Relaxed structures: P21/m HfS3(001) on Fd-3m C(100)

2 cells of HfS3(001) on 6 of C(100), with [010] along [001]; the film is strained by +4.8% and −0.9% in the plane and −0.4% along its normal. The learned potential PET-MAD placed the film on the substrate, for up to three pairs of terminations. DFT then relaxed up to 6 Å on each side of the interface, with the rest of the substrate held and the rest of the film rigid, and the same atoms of each slab alone.

The interface (96 C, 12 H, 12 Hf and 36 S atoms), relaxed in r2SCAN+rVV10:
156
Lattice="2.5165 2.5165 0 -7.5494 7.5494 0 0 0 53.76" pbc="T T F"
H -0.246 1.26 6.983
H -2.762 3.776 6.983
H -0.246 3.776 6.983
H -5.279 6.293 6.983
H -2.762 6.293 6.983
H -5.279 8.809 6.983
H 1.154 1.255 7.748
H -1.362 3.772 7.748
H 1.155 3.772 7.748
H -3.878 6.288 7.748
H -1.362 6.288 7.748
H -3.878 8.805 7.748
C 0.148 1.259 8.001
C -2.368 3.776 8.001
C 0.148 3.775 8.001
C -4.884 6.292 8.001
C -2.368 6.292 8.001
C -4.884 8.808 8.001
C -0.005 2.517 8.835
C 2.511 2.517 8.835
C -2.522 5.034 8.835
C -0.005 5.034 8.835
C -2.522 7.55 8.835
C -5.038 7.55 8.835
C -1.26 2.517 9.735
C 1.256 2.517 9.735
C -3.776 5.033 9.735
C -1.26 5.033 9.735
C -6.293 7.55 9.735
C -3.776 7.55 9.735
C -1.258 1.258 10.618
C 1.259 1.258 10.618
C -3.774 3.775 10.618
C -1.258 3.775 10.618
C -6.291 6.291 10.618
C -3.774 6.291 10.618
C 0 1.258 11.506
C -2.516 3.774 11.506
C 0 3.774 11.506
C -5.033 6.291 11.506
C -2.517 6.291 11.506
C -5.033 8.807 11.506
C 0 0 12.392
C -2.517 2.517 12.392
C 0 2.516 12.392
C -5.033 5.033 12.392
C -2.516 5.033 12.392
C -5.033 7.549 12.392
C -1.258 2.517 13.281
C 1.258 2.516 13.281
C -3.775 5.033 13.281
C -1.258 5.033 13.281
C -6.291 7.549 13.281
C -3.775 7.549 13.281
C -1.258 1.258 14.171
C 1.258 1.258 14.171
C -3.775 3.775 14.171
C -1.258 3.775 14.171
C -6.291 6.291 14.171
C -3.775 6.291 14.171
C 0 1.258 15.061
C -2.516 3.775 15.061
C 0 3.775 15.061
C -5.033 6.291 15.061
C -2.516 6.291 15.061
C -5.033 8.808 15.061
C 0 0 15.95
C -2.517 2.517 15.95
C 0 2.516 15.95
C -5.033 5.033 15.95
C -2.516 5.033 15.95
C -5.033 7.549 15.95
C -1.258 2.517 16.84
C 1.258 2.516 16.84
C -3.775 5.033 16.84
C -1.258 5.033 16.84
C -6.291 7.549 16.84
C -3.775 7.549 16.84
C -1.25 1.266 17.728
C 1.253 1.26 17.722
C -3.769 3.769 17.738
C -1.266 3.78 17.737
C -6.283 6.29 17.724
C -3.776 6.284 17.732
C 0.005 1.267 18.631
C -0.001 3.799 18.597
C -5.029 6.282 18.634
C -2.515 6.27 18.609
C -5.031 8.807 18.58
C -2.521 3.776 18.665
C 0.006 2.617 19.492
C -0.002 4.983 19.543
C -2.513 7.455 19.51
C -5.023 7.631 19.5
C -5.027 9.983 19.495
C -2.518 5.079 19.554
C -1.249 2.533 20.426
C 1.265 2.527 20.427
C -3.768 7.545 20.436
C -6.28 7.552 20.432
C -3.785 5.019 20.457
C -1.264 5.026 20.495
C -0.681 1.271 21.077
C 0.713 1.27 21.093
C -5.721 6.293 21.111
C -4.316 6.294 21.126
C -1.655 3.747 21.311
C -3.38 3.774 21.32
S -0.938 3.431 22.934
S -1.582 6.54 23.053
S -4.073 8.571 23.462
S 1.96 2.443 23.599
Hf -2.158 4.491 24.721
Hf -6.04 8.008 25.029
S -4.09 6.22 25.707
S -0.321 2.442 25.76
S -0.88 5.666 26.569
S -4.753 9.289 26.867
Hf 0.955 3.686 27.574
Hf -2.82 7.461 27.574
S 0.429 1.693 29.133
S -1.036 3.175 29.134
S -3.346 5.467 29.133
S -4.81 6.949 29.134
S 1.232 3.408 32.206
S -1.076 5.7 32.188
S -2.542 7.182 32.206
S -4.851 9.474 32.188
Hf 0.71 1.405 33.758
Hf -3.064 5.179 33.758
S -1.173 3.299 34.605
S -4.948 7.073 34.605
S 1.968 2.665 35.608
S -1.807 6.439 35.608
Hf 0.082 4.56 36.457
Hf -3.693 8.334 36.457
S -0.444 2.566 38.017
S -1.909 4.048 38.017
S -4.219 6.34 38.017
S -5.684 7.822 38.017
S 1.825 2.798 41.072
S 0.359 4.281 41.089
S -1.949 6.573 41.072
S -3.415 8.055 41.089
Hf -0.163 2.278 42.64
Hf -3.937 6.052 42.64
S -2.05 4.164 43.479
S -5.825 7.939 43.479
S 1.096 3.535 44.484
S -2.679 7.31 44.484
Hf -0.795 5.426 45.326
Hf -4.57 9.201 45.326
S 0.984 1.132 46.885
S -1.319 3.433 46.89
S -2.791 4.907 46.885
S -5.093 7.208 46.89

The strained slab of P21/m HfS3(001) alone (12 Hf and 36 S atoms), relaxed in r2SCAN+rVV10:
48
Lattice="2.5165 2.5165 0 -7.5494 7.5494 0 0 0 38.4" pbc="T T F"
S 2.339 2.542 7.421
S 0.036 4.845 7.418
S -1.436 6.317 7.423
S -3.739 8.619 7.416
Hf -1.957 4.321 8.982
Hf -5.733 8.095 8.981
S -0.066 2.429 9.825
S -3.841 6.204 9.824
S -0.695 5.576 10.828
S -4.47 9.351 10.827
Hf 1.19 3.687 11.668
Hf -2.584 7.462 11.668
S 0.664 1.693 13.227
S -0.8 3.175 13.228
S -3.11 5.468 13.227
S -4.575 6.95 13.228
S 1.468 3.408 16.3
S -0.841 5.7 16.282
S -2.307 7.183 16.3
S -4.616 9.475 16.282
Hf 0.946 1.405 17.851
Hf -2.829 5.18 17.851
S -0.938 3.299 18.698
S -4.712 7.074 18.698
S 2.203 2.665 19.702
S -1.571 6.44 19.702
Hf 0.317 4.56 20.551
Hf -3.457 8.335 20.551
S -0.209 2.566 22.11
S -1.674 4.048 22.11
S -3.983 6.341 22.11
S -5.448 7.823 22.11
S 2.06 2.799 25.165
S 0.595 4.281 25.183
S -1.714 6.573 25.165
S -3.18 8.056 25.183
Hf 0.073 2.278 26.734
Hf -3.702 6.053 26.734
S -1.815 4.164 27.573
S -5.589 7.939 27.573
S 1.331 3.536 28.577
S -2.443 7.31 28.577
Hf -0.56 5.427 29.42
Hf -4.335 9.201 29.42
S -1.083 3.434 30.984
S -2.555 4.907 30.979
S -4.858 7.208 30.984
S -6.33 8.682 30.979
